Relaxed crystal structures

K9Pb (P63/m), relaxed in r2SCAN:
{"group": "P6_3/m", "cell": {"a": 10.96, "c": 12.878}, "sites": [["Pb", "2b", 0, 0, 0], ["K", "6h", 0.1704, 0.2513, 0.25], ["K", "12i", 0.4065, 0.1305, 0.0628]]}

K9Au (P63/m), relaxed in r2SCAN:
{"group": "P6_3/m", "cell": {"a": 13.747, "c": 8.817}, "sites": [["Au", "2b", 0, 0, 0], ["K", "6h", 0.1937, 0.1521, 0.25], ["K", "12i", 0.4782, 0.1464, 0.0019]]}

Na9Au (P63/m), no spin, relaxed in r2SCAN:
{"group": "P6_3/m", "cell": {"a": 8.621, "c": 10.601}, "sites": [["Au", "2b", 0, 0, 0], ["Na", "6h", 0.1899, 0.2704, 0.25], ["Na", "12i", 0.4082, 0.1217, 0.0691]]}

K3Pb13 (Fm-3), relaxed in r2SCAN:
{"group": "Fm-3", "cell": {"a": 13.527}, "sites": [["Pb", "4a", 0, 0, 0], ["Pb", "48h", 0, 0.1368, 0.201], ["K", "8c", 0.25, 0.25, 0.25], ["K", "4b", 0.5, 0.5, 0.5]]}

K2Au3Pb (P63/mmc), relaxed in r2SCAN:
{"group": "P6_3/mmc", "cell": {"a": 6.153, "c": 9.414}, "sites": [["K", "4f", "1/3", "2/3", 0.0721], ["Pb", "2a", 0, 0, 0], ["Au", "6h", 0.8218, 0.6436, 0.25]]}

K2Cd3Pb (P63/mmc), relaxed in r2SCAN:
{"group": "P6_3/mmc", "cell": {"a": 6.389, "c": 10.277}, "sites": [["K", "4f", "1/3", "2/3", 0.0588], ["Pb", "2a", 0, 0, 0], ["Cd", "6h", 0.8277, 0.6554, 0.25]]}

K2Au3Tl (P63/mmc), relaxed in r2SCAN:
{"group": "P6_3/mmc", "cell": {"a": 6.086, "c": 9.5}, "sites": [["K", "4f", "1/3", "2/3", 0.07], ["Tl", "2a", 0, 0, 0], ["Au", "6h", 0.824, 0.648, 0.25]]}

K2Pt3Pb (P63/mmc), relaxed in r2SCAN:
{"group": "P6_3/mmc", "cell": {"a": 5.782, "c": 9.032}, "sites": [["K", "4f", "1/3", "2/3", 0.077], ["Pb", "2a", 0, 0, 0], ["Pt", "6h", 0.8241, 0.6482, 0.25]]}

K7Pb8 (R-3m), relaxed in r2SCAN:
{"group": "R-3m", "cell": {"a": 7.015, "c": 43.7}, "sites": [["K", "3a", 0, 0, 0], ["K", "6c", 0, 0, 0.3496], ["K", "6c", 0, 0, 0.4353], ["K", "6c", 0, 0, 0.1316], ["Pb", "6c", 0, 0, 0.2141], ["Pb", "18h", 0.8188, 0.1812, 0.0625]]}

Cs5K2Pb8 (R-3m), relaxed in r2SCAN:
{"group": "R-3m", "cell": {"a": 7.469, "c": 43.998}, "sites": [["Cs", "3a", 0, 0, 0], ["Cs", "6c", 0, 0, 0.3533], ["Cs", "6c", 0, 0, 0.4454], ["K", "6c", 0, 0, 0.1279], ["Pb", "6c", 0, 0, 0.2099], ["Pb", "18h", 0.8065, 0.1935, 0.0663]]}

Cs3K4Pb8 (R-3m), relaxed in r2SCAN:
{"group": "R-3m", "cell": {"a": 7.369, "c": 43.405}, "sites": [["Cs", "3a", 0, 0, 0], ["K", "6c", 0, 0, 0.3511], ["Cs", "6c", 0, 0, 0.4444], ["K", "6c", 0, 0, 0.1285], ["Pb", "6c", 0, 0, 0.2113], ["Pb", "18h", 0.8088, 0.1912, 0.0643]]}

Rb5K2Pb8 (R-3m), relaxed in r2SCAN:
{"group": "R-3m", "cell": {"a": 7.228, "c": 43.863}, "sites": [["Rb", "3a", 0, 0, 0], ["Rb", "6c", 0, 0, 0.3516], ["Rb", "6c", 0, 0, 0.4402], ["K", "6c", 0, 0, 0.1299], ["Pb", "6c", 0, 0, 0.212], ["Pb", "18h", 0.8126, 0.1874, 0.0643]]}
